Relaxed structures from a DFT study of these cases:
- a 2-atom Ag cluster on monolayer 1T-HfS2
- a single Ag adatom on monolayer 1T-HfS2
- a 3-atom Ag cluster on monolayer 1T-HfS2
- a 4-atom Ag cluster on monolayer 1T-HfS2
- a 5-atom Ag cluster on monolayer 1T-HfS2
- a 6-atom Ag cluster on monolayer 1T-HfS2

They can include metastable forms and reference structures, such as a clean host or a free molecule. Learned potentials proposed many of the starting structures, and made any amorphous part.

A slab (Ag5Hf16S32), relaxed in PBEsol:
53
Lattice="14.3895 0 0 7.1948 12.4617 0 0 0 21.1873" pbc="T T F"
S 5.409 5.181 1.938
S 7.234 8.285 1.929
S 17.965 8.298 1.908
S 9.009 11.417 1.938
S 16.18 11.428 1.936
S 19.782 11.447 1.909
S 3.592 2.079 1.965
S 7.205 2.08 1.972
S 10.807 2.118 1.967
S 14.379 2.103 1.964
S 9.01 5.189 1.978
S 12.586 5.195 1.99
S 16.16 5.187 1.963
S 10.802 8.294 1.978
S 14.361 8.274 1.966
S 12.592 11.413 1.972
Hf 0.014 -0.001 3.345
Hf 10.777 0.034 3.335
Hf 3.605 6.219 3.345
Hf 5.409 9.339 3.29
Hf 16.151 9.342 3.334
Hf 3.601 -0.001 3.406
Hf 7.185 0.005 3.418
Hf 1.801 3.114 3.416
Hf 5.398 3.112 3.406
Hf 8.99 3.123 3.437
Hf 12.601 3.141 3.445
Hf 7.205 6.221 3.404
Hf 14.373 6.21 3.444
Hf 9.006 9.341 3.405
Hf 12.583 9.346 3.437
Hf 10.788 6.234 3.453
S 9.014 1.02 4.85
S 5.388 7.3 4.817
S 7.165 10.378 4.817
S 14.416 10.377 4.849
S 17.994 10.381 4.806
S 1.784 1.023 4.852
S 5.396 1.039 4.866
S 12.585 1.015 4.867
S 14.405 4.146 4.9
S 3.604 4.176 4.852
S 7.187 4.159 4.872
S 10.793 4.15 4.894
S 8.978 7.278 4.876
S 12.595 7.272 4.893
S 16.206 7.288 4.866
S 10.785 10.389 4.872
Ag 17.849 7.357 6.742
Ag 20.525 12.018 6.747
Ag 18.79 9.916 7.006
Ag 18.886 8.228 9.027
Ag 20.297 10.678 9.028

A slab (Ag5Hf16S32), relaxed in rev-vdW-DF2:
53
Lattice="14.5171 0 0 7.2586 12.5722 0 0 0 21.3752" pbc="T T F"
S 18.126 8.377 1.931
S 19.956 11.543 1.93
S 3.627 2.096 1.999
S 7.268 2.097 2.01
S 10.892 2.132 1.99
S 14.512 2.121 1.983
S 5.46 5.221 1.966
S 9.091 5.232 2.01
S 12.691 5.244 2.007
S 16.306 5.229 1.983
S 7.296 8.361 1.952
S 10.9 8.369 2.009
S 14.487 8.358 1.99
S 9.095 11.519 1.966
S 12.705 11.516 2.01
S 16.319 11.532 1.964
Hf 5.458 9.421 3.322
Hf 3.633 0 3.447
Hf 10.872 0.032 3.363
Hf 1.816 3.142 3.447
Hf 5.446 3.14 3.447
Hf 3.638 6.274 3.365
Hf 7.271 6.277 3.433
Hf 9.087 9.423 3.434
Hf 16.295 9.427 3.363
Hf 7.273 12.57 3.366
Hf 7.25 0.005 3.461
Hf 9.07 3.149 3.477
Hf 12.711 3.17 3.459
Hf 10.884 6.29 3.488
Hf 14.497 6.265 3.46
Hf 12.695 9.429 3.475
S 5.434 7.361 4.844
S 7.23 10.473 4.845
S 18.156 10.471 4.838
S 1.791 1.032 4.888
S 5.444 1.048 4.911
S 9.1 1.026 4.893
S 12.699 1.028 4.882
S 3.632 4.22 4.887
S 7.251 4.202 4.912
S 10.896 4.185 4.928
S 14.525 4.186 4.925
S 9.057 7.344 4.913
S 12.712 7.332 4.929
S 16.347 7.348 4.881
S 10.877 10.479 4.913
S 14.547 10.465 4.893
Ag 17.953 7.412 6.871
Ag 20.688 12.178 6.877
Ag 18.945 10.01 7.117
Ag 19.085 8.261 9.142
Ag 20.529 10.763 9.143

A slab (Ag6Hf16S32), relaxed in r2SCAN+rVV10:
54
Lattice="14.534 0 0 7.267 12.5868 0 0 0 21.4" pbc="T T F"
S 7.286 2.166 1.939
S 14.545 8.375 1.912
S 12.689 11.567 1.915
S 16.41 11.565 1.934
S 3.653 2.096 2.019
S 10.921 2.109 2.009
S 14.544 2.086 2.036
S 12.7 5.237 1.996
S 16.378 5.231 1.976
S 5.502 5.265 2.005
S 9.079 5.277 2.021
S 10.836 8.365 1.994
S 18.235 8.402 2
S 9.071 11.518 2.049
S 7.279 8.404 2.077
S 20.007 11.519 2.067
Hf 7.263 0.047 3.255
Hf 12.668 9.436 3.266
Hf 16.364 9.432 3.304
Hf 10.919 0.018 3.435
Hf 5.452 3.172 3.443
Hf 9.082 3.176 3.431
Hf 3.667 6.264 3.416
Hf 14.536 6.265 3.358
Hf 10.869 12.581 3.436
Hf 14.527 0.002 3.501
Hf 1.826 3.139 3.451
Hf 12.72 3.141 3.459
Hf 7.264 6.295 3.524
Hf 10.872 6.264 3.46
Hf 5.473 9.413 3.523
Hf 9.067 9.436 3.527
S 14.479 10.497 4.726
S 9.048 1.042 4.849
S 16.35 7.349 4.821
S 12.725 7.38 4.849
S 1.829 1.045 4.916
S 5.478 1.025 4.868
S 12.687 1.048 4.925
S 3.629 4.194 4.893
S 7.26 4.157 4.919
S 10.887 4.185 4.906
S 14.533 4.229 4.883
S 5.411 7.313 4.944
S 10.965 10.472 4.889
S 18.088 10.486 4.937
S 9.095 7.325 4.951
S 7.254 10.486 4.968
Ag 7.286 0.354 6.617
Ag 14.575 7.724 6.659
Ag 16.454 10.087 6.829
Ag 13.74 10.356 7.203
Ag 15.388 11.77 8.835
Ag 15.223 8.869 8.961

A slab (Ag6Hf16S32), relaxed in r2SCAN+rVV10:
54
Lattice="14.534 0 0 7.267 12.5868 0 0 0 21.4" pbc="T T F"
S 3.637 2.095 2.029
S 7.265 2.095 2.031
S 10.901 2.11 2.004
S 14.534 2.11 2.001
S 5.451 5.214 1.986
S 9.095 5.239 2.004
S 12.718 5.246 2.003
S 16.34 5.239 2.002
S 7.287 8.38 1.971
S 10.912 8.385 2.003
S 14.524 8.385 2.004
S 18.148 8.381 1.971
S 12.718 11.542 2.03
S 9.11 11.553 1.986
S 16.325 11.553 1.988
S 19.984 11.561 1.97
Hf 16.349 3.147 3.447
Hf 12.716 3.153 3.441
Hf 3.651 6.296 3.397
Hf 7.25 6.297 3.401
Hf 10.904 6.291 3.444
Hf 14.527 6.29 3.443
Hf 5.451 9.442 3.394
Hf 12.716 9.438 3.45
Hf 9.07 9.453 3.4
Hf 16.364 9.454 3.401
Hf 7.272 12.569 3.398
Hf 18.162 12.569 3.402
Hf 3.632 -0.001 3.469
Hf 7.267 0 3.471
Hf 5.45 3.147 3.469
Hf 9.085 3.148 3.451
S 1.796 1.042 4.885
S 5.45 1.05 4.908
S 9.105 1.042 4.887
S 12.718 1.036 4.873
S 3.63 4.217 4.884
S 7.271 4.217 4.886
S 10.904 4.197 4.893
S 14.531 4.196 4.891
S 9.07 7.349 4.874
S 12.716 7.339 4.893
S 16.364 7.348 4.874
S 5.451 7.352 4.864
S 7.258 10.485 4.864
S 10.883 10.475 4.886
S 14.551 10.475 4.887
S 18.179 10.484 4.866
Ag 17.335 7.934 7.145
Ag 8.123 7.926 7.165
Ag 19.995 12.511 7.155
Ag 5.461 7.869 7.534
Ag 6.826 10.239 7.594
Ag 18.625 10.245 7.597

A slab (Ag6Hf16S32), relaxed in r2SCAN+rVV10:
54
Lattice="14.534 0 0 7.267 12.5868 0 0 0 21.4" pbc="T T F"
S 12.713 5.206 1.901
S 10.853 8.402 1.876
S 14.607 8.422 1.908
S 12.749 11.619 1.944
S 3.675 2.125 1.998
S 10.862 2.087 2.04
S 14.543 2.084 1.983
S 9.025 5.208 2.024
S 16.422 5.237 1.961
S 7.238 8.355 2.042
S 19.962 11.523 2.045
S 9.076 11.563 1.974
S 7.267 2.111 2.065
S 5.457 5.234 2.065
S 18.174 8.378 2.063
S 16.344 11.542 2.062
Hf 12.72 9.474 3.214
Hf 10.894 6.292 3.27
Hf 14.563 6.285 3.256
Hf 3.639 0.03 3.415
Hf 14.529 0 3.446
Hf 1.847 3.133 3.416
Hf 12.721 3.115 3.386
Hf 9.059 9.473 3.364
Hf 7.265 0.028 3.495
Hf 5.445 3.143 3.531
Hf 9.055 3.126 3.511
Hf 3.652 6.277 3.503
Hf 7.23 6.268 3.507
Hf 16.375 9.448 3.47
Hf 19.978 9.436 3.501
Hf 18.162 12.579 3.496
S 12.716 7.371 4.675
S 14.532 4.214 4.816
S 10.924 10.469 4.793
S 5.422 1.018 4.936
S 1.825 1.051 4.874
S 12.732 1.079 4.899
S 3.595 4.181 4.939
S 10.946 4.252 4.888
S 16.287 7.312 4.915
S 9.147 7.362 4.879
S 14.475 10.444 4.9
S 7.307 10.488 4.893
S 18.154 10.479 4.948
S 9.078 1.043 4.959
S 7.269 4.194 4.974
S 5.445 7.336 4.961
Ag 14.658 6.211 6.626
Ag 12.804 9.498 6.597
Ag 10.725 7.596 6.812
Ag 12.239 5.069 6.953
Ag 12.921 7.271 8.381
Ag 11.247 9.425 8.76

A slab (Ag6Hf16S32), relaxed in r2SCAN+rVV10:
54
Lattice="14.534 0 0 7.267 12.5868 0 0 0 21.4" pbc="T T F"
S 3.703 2.127 1.908
S 14.487 2.108 1.87
S 9.084 11.496 1.898
S 10.868 2.061 2.031
S 9.068 5.237 2.04
S 12.71 5.274 1.974
S 16.379 5.324 1.956
S 7.232 8.381 2.036
S 10.912 8.378 1.987
S 14.573 8.417 2.014
S 12.787 11.526 1.971
S 19.921 11.501 2.02
S 7.277 2.08 2.056
S 5.441 5.255 2.058
S 18.161 8.407 2.067
S 16.356 11.52 2.063
Hf 16.347 3.172 3.222
Hf 10.925 12.578 3.261
Hf 21.795 12.579 3.263
Hf 5.477 3.155 3.45
Hf 12.691 3.178 3.352
Hf 10.897 6.296 3.45
Hf 14.536 6.321 3.427
Hf 9.09 9.408 3.391
Hf 12.741 9.426 3.433
Hf 9.077 3.146 3.491
Hf 7.263 6.286 3.49
Hf 18.162 6.324 3.497
Hf 16.345 9.437 3.544
Hf 19.957 9.418 3.507
Hf 14.553 12.566 3.502
Hf 18.123 12.563 3.501
S 1.803 1.07 4.677
S 14.563 4.164 4.798
S 10.896 10.523 4.827
S 5.394 1.03 4.91
S 12.782 1.061 4.869
S 3.588 4.151 4.896
S 7.255 4.187 4.937
S 10.945 4.192 4.889
S 12.724 7.342 4.889
S 16.325 7.309 4.944
S 9.1 7.372 4.902
S 7.31 10.549 4.882
S 14.496 10.48 4.949
S 9.079 1.051 4.955
S 5.45 7.336 4.956
S 18.177 10.493 4.972
Ag 3.814 0.195 6.736
Ag 2.184 3.038 6.671
Ag 14.19 1.882 6.769
Ag 8.888 11.235 6.814
Ag 1.751 0.854 8.338
Ag 15.124 3.298 8.835

A slab (Ag6Hf16S32), relaxed in PBEsol:
54
Lattice="14.3895 0 0 7.1948 12.4617 0 0 0 21.1873" pbc="T T F"
S 5.396 5.171 1.943
S 12.591 5.194 1.95
S 9.011 11.433 1.945
S 16.171 11.433 1.946
S 3.598 2.076 1.968
S 7.195 2.076 1.969
S 10.795 2.082 1.957
S 14.387 2.083 1.956
S 9.001 5.191 1.956
S 16.181 5.192 1.956
S 7.211 8.299 1.951
S 10.796 8.303 1.958
S 14.387 8.303 1.959
S 17.971 8.3 1.952
S 12.591 11.423 1.97
S 19.785 11.442 1.95
Hf 3.597 0 3.416
Hf 7.195 0 3.417
Hf 5.396 3.116 3.415
Hf 8.994 3.116 3.403
Hf 12.59 3.125 3.4
Hf 16.187 3.116 3.402
Hf 3.616 6.232 3.377
Hf 7.176 6.233 3.377
Hf 10.799 6.227 3.403
Hf 14.382 6.227 3.402
Hf 5.396 9.347 3.391
Hf 12.591 9.345 3.405
Hf 8.981 9.362 3.38
Hf 16.2 9.362 3.382
Hf 7.202 12.444 3.378
Hf 17.979 12.444 3.38
S 1.788 1.035 4.852
S 5.396 1.039 4.86
S 9.004 1.034 4.854
S 12.591 1.038 4.858
S 3.596 4.165 4.851
S 7.196 4.165 4.852
S 10.794 4.155 4.857
S 14.388 4.155 4.857
S 5.396 7.269 4.865
S 8.99 7.27 4.859
S 12.591 7.267 4.858
S 16.19 7.269 4.859
S 7.194 10.385 4.867
S 10.783 10.378 4.854
S 14.399 10.378 4.855
S 17.989 10.384 4.869
Ag 17.135 7.835 7.049
Ag 8.058 7.832 7.057
Ag 19.793 12.412 7.052
Ag 5.401 7.782 7.428
Ag 6.766 10.142 7.47
Ag 18.429 10.143 7.473

A slab (Ag6Hf16S32), relaxed in rev-vdW-DF2:
54
Lattice="14.5171 0 0 7.2586 12.5722 0 0 0 21.3752" pbc="T T F"
S 3.633 2.092 2.014
S 7.255 2.092 2.015
S 10.888 2.11 1.986
S 14.517 2.111 1.984
S 5.444 5.207 1.969
S 9.087 5.231 1.985
S 12.703 5.24 1.989
S 16.318 5.231 1.985
S 7.277 8.371 1.954
S 10.901 8.374 1.986
S 14.505 8.374 1.987
S 18.127 8.371 1.954
S 9.101 11.54 1.969
S 12.703 11.529 2.016
S 16.305 11.54 1.971
S 19.961 11.547 1.953
Hf 9.075 3.144 3.446
Hf 12.702 3.15 3.44
Hf 16.329 3.144 3.444
Hf 3.645 6.289 3.393
Hf 7.242 6.289 3.395
Hf 10.892 6.283 3.442
Hf 14.511 6.283 3.443
Hf 5.444 9.43 3.393
Hf 9.061 9.441 3.395
Hf 12.702 9.427 3.446
Hf 16.343 9.442 3.397
Hf 7.263 12.556 3.393
Hf 18.141 12.556 3.396
Hf 3.628 -0.001 3.468
Hf 7.259 -0.001 3.468
Hf 5.444 3.144 3.466
S 1.791 1.04 4.894
S 5.444 1.048 4.917
S 9.096 1.04 4.895
S 12.703 1.032 4.882
S 3.625 4.214 4.893
S 7.263 4.214 4.894
S 10.89 4.192 4.903
S 14.515 4.192 4.902
S 5.444 7.342 4.869
S 9.058 7.342 4.883
S 12.703 7.331 4.904
S 16.347 7.341 4.883
S 7.251 10.474 4.869
S 10.869 10.461 4.895
S 14.536 10.461 4.896
S 18.155 10.473 4.871
Ag 8.147 7.892 7.21
Ag 17.272 7.896 7.2
Ag 19.969 12.54 7.204
Ag 5.45 7.841 7.558
Ag 6.834 10.236 7.607
Ag 18.585 10.238 7.611

A slab (Ag6Hf16S32), relaxed in PBEsol:
54
Lattice="14.3895 0 0 7.1948 12.4617 0 0 0 21.1873" pbc="T T F"
S 10.745 8.319 1.835
S 3.647 2.109 1.946
S 14.398 2.067 1.929
S 12.589 5.155 1.864
S 16.263 5.19 1.917
S 14.466 8.338 1.878
S 8.989 11.45 1.918
S 12.63 11.506 1.901
S 7.195 2.09 2.023
S 10.749 2.067 1.994
S 5.407 5.182 2.023
S 8.931 5.154 1.988
S 7.164 8.265 1.999
S 17.988 8.293 2.024
S 16.176 11.423 2.023
S 19.758 11.405 1.991
Hf 10.784 6.23 3.24
Hf 14.421 6.217 3.231
Hf 12.59 9.383 3.187
Hf 12.594 3.08 3.35
Hf 8.965 9.382 3.322
Hf 3.602 0.032 3.369
Hf 14.383 0 3.394
Hf 1.83 3.1 3.37
Hf 16.21 9.354 3.447
Hf 7.193 0.029 3.468
Hf 5.393 3.113 3.5
Hf 8.963 3.094 3.481
Hf 3.62 6.213 3.471
Hf 7.158 6.205 3.481
Hf 19.777 9.343 3.464
Hf 17.98 12.453 3.458
S 12.588 7.298 4.654
S 1.805 1.039 4.835
S 14.392 4.158 4.794
S 10.809 10.373 4.765
S 5.362 1.007 4.907
S 8.991 1.03 4.936
S 12.61 1.063 4.865
S 3.556 4.136 4.909
S 10.837 4.206 4.865
S 16.135 7.239 4.901
S 5.389 7.267 4.938
S 9.054 7.298 4.858
S 14.332 10.346 4.888
S 7.233 10.39 4.856
S 17.977 10.378 4.924
S 7.195 4.151 4.955
Ag 14.499 6.143 6.489
Ag 12.638 9.405 6.483
Ag 10.609 7.503 6.74
Ag 12.094 5.012 6.865
Ag 12.814 7.202 8.279
Ag 11.15 9.317 8.689

A slab (Ag6Hf16S32), relaxed in rev-vdW-DF2:
54
Lattice="14.5171 0 0 7.2586 12.5722 0 0 0 21.3752" pbc="T T F"
S 12.703 5.202 1.882
S 16.406 5.236 1.948
S 10.842 8.393 1.854
S 14.594 8.411 1.899
S 9.066 11.553 1.948
S 12.739 11.605 1.928
S 3.675 2.125 1.979
S 10.846 2.082 2.019
S 14.529 2.082 1.958
S 9.012 5.202 2.008
S 7.226 8.343 2.024
S 16.323 11.526 2.049
S 19.936 11.508 2.026
S 7.259 2.109 2.051
S 5.449 5.229 2.053
S 18.151 8.367 2.052
Hf 12.702 9.462 3.213
Hf 10.883 6.285 3.261
Hf 14.546 6.275 3.261
Hf 3.634 0.03 3.406
Hf 14.511 0 3.435
Hf 1.845 3.128 3.407
Hf 12.706 3.109 3.375
Hf 9.047 9.464 3.35
Hf 7.257 0.029 3.497
Hf 5.44 3.14 3.533
Hf 9.044 3.123 3.508
Hf 3.648 6.27 3.508
Hf 7.221 6.261 3.507
Hf 16.355 9.436 3.474
Hf 19.954 9.425 3.5
Hf 18.14 12.564 3.493
S 12.697 7.362 4.691
S 14.516 4.199 4.82
S 10.907 10.46 4.794
S 1.823 1.048 4.877
S 5.413 1.016 4.945
S 12.719 1.078 4.902
S 3.59 4.173 4.949
S 10.936 4.247 4.889
S 16.269 7.304 4.932
S 9.139 7.357 4.883
S 14.457 10.435 4.914
S 7.301 10.478 4.895
S 9.069 1.043 4.97
S 7.261 4.19 4.987
S 5.44 7.329 4.975
S 18.134 10.469 4.96
Ag 14.636 6.191 6.646
Ag 12.773 9.503 6.614
Ag 10.678 7.592 6.852
Ag 12.191 5.046 6.996
Ag 12.902 7.269 8.425
Ag 11.217 9.448 8.814
